Relaxed surfaces of In2MnAg5 (Pmm2)

Miller indices refer to the conventional cell with roughly a = 5.9 Å, b = 4.8 Å, c = 5.1 Å. A slab's termination, or an adsorbate's site, needn't be the most stable one. Unless it was free, the lattice is the bulk crystal's, which may come from another functional.

A (010) slab (10 Ag, 4 In and 2 Mn atoms, net moment 8.3 μB), relaxed in RPBE with the first 8 atoms held:
16
Lattice="5.1763 0 0 0 6.1187 0 0 0 21.7687" pbc="T T F"
In 1.826 3.059 5.718
Ag 1.836 0 5.93
Ag 4.406 1.559 5.955
Ag 4.406 4.559 5.955
In 5.12 0 8.406
Ag 2.568 1.567 8.406
Mn 5.115 3.059 8.406
Ag 2.568 4.552 8.406
Ag 1.791 0 10.898
Ag 4.369 1.524 10.894
In 1.773 3.059 10.896
Ag 4.369 4.595 10.894
Mn 5.075 3.059 13.282
Ag 2.515 1.564 13.392
Ag 2.515 4.554 13.392
In 5.078 0 13.592

A (010) slab with CO added as an adsorbate (20 Ag, 1 C, 8 In, 4 Mn and 1 O atoms, net moment 15.6 μB), relaxed in RPBE with the first 16 atoms held:
34
Lattice="5.1763 6.1187 0 -5.1763 6.1187 0 0 0 21.7687" pbc="T T F"
In 1.826 3.059 5.718
In 1.826 9.178 5.718
Ag -3.34 6.119 5.93
Ag 1.836 6.119 5.93
Ag -0.77 1.559 5.955
Ag -0.77 4.559 5.955
Ag -0.77 7.678 5.955
Ag -0.77 10.678 5.955
Mn -0.061 3.059 8.406
Ag -2.608 4.552 8.406
Ag 2.568 4.552 8.406
In -0.056 6.119 8.406
In 5.12 6.119 8.406
Ag -2.608 7.685 8.406
Ag 2.568 7.685 8.406
Mn -0.061 9.178 8.406
Ag -0.806 1.53 10.903
In 1.751 3.059 10.916
Ag -0.806 4.589 10.903
Ag -3.376 6.12 10.881
Ag 1.8 6.117 10.881
Ag -0.807 7.659 10.858
In 1.789 9.178 10.891
Ag -0.807 10.696 10.858
Mn -0.051 3.06 13.239
Mn -0.061 9.178 13.271
Ag -2.643 4.563 13.375
Ag 2.59 4.565 13.366
Ag -2.585 7.672 13.366
Ag 2.533 7.674 13.375
In -0.041 6.1 13.523
In 5.135 6.136 13.521
C -0.135 3.056 15.16
O -0.164 3.054 16.324

A (010) slab (20 Ag, 8 In and 4 Mn atoms, net moment 16.3 μB), relaxed in RPBE with the first 16 atoms held:
32
Lattice="5.1763 6.1187 0 -5.1763 6.1187 0 0 0 21.7687" pbc="T T F"
In 1.826 3.059 5.718
In 1.826 9.178 5.718
Ag -3.34 6.119 5.93
Ag 1.836 6.119 5.93
Ag -0.77 1.559 5.955
Ag -0.77 4.559 5.955
Ag -0.77 7.678 5.955
Ag -0.77 10.678 5.955
Mn -0.061 3.059 8.406
Ag -2.608 4.552 8.406
Ag 2.568 4.552 8.406
In -0.056 6.119 8.406
In 5.12 6.119 8.406
Ag -2.608 7.685 8.406
Ag 2.568 7.685 8.406
Mn -0.061 9.178 8.406
Ag -0.809 1.523 10.895
In 1.773 3.059 10.904
Ag -0.809 4.596 10.895
Ag -3.386 6.119 10.89
Ag 1.791 6.118 10.89
Ag -0.809 7.648 10.883
In 1.778 9.178 10.896
Ag -0.809 10.707 10.882
Mn -0.085 3.06 13.276
Mn -0.084 9.178 13.283
Ag -2.649 4.559 13.383
Ag 2.547 4.559 13.387
Ag -2.628 7.678 13.386
Ag 2.527 7.678 13.383
In -0.072 6.113 13.561
In 5.105 6.123 13.559
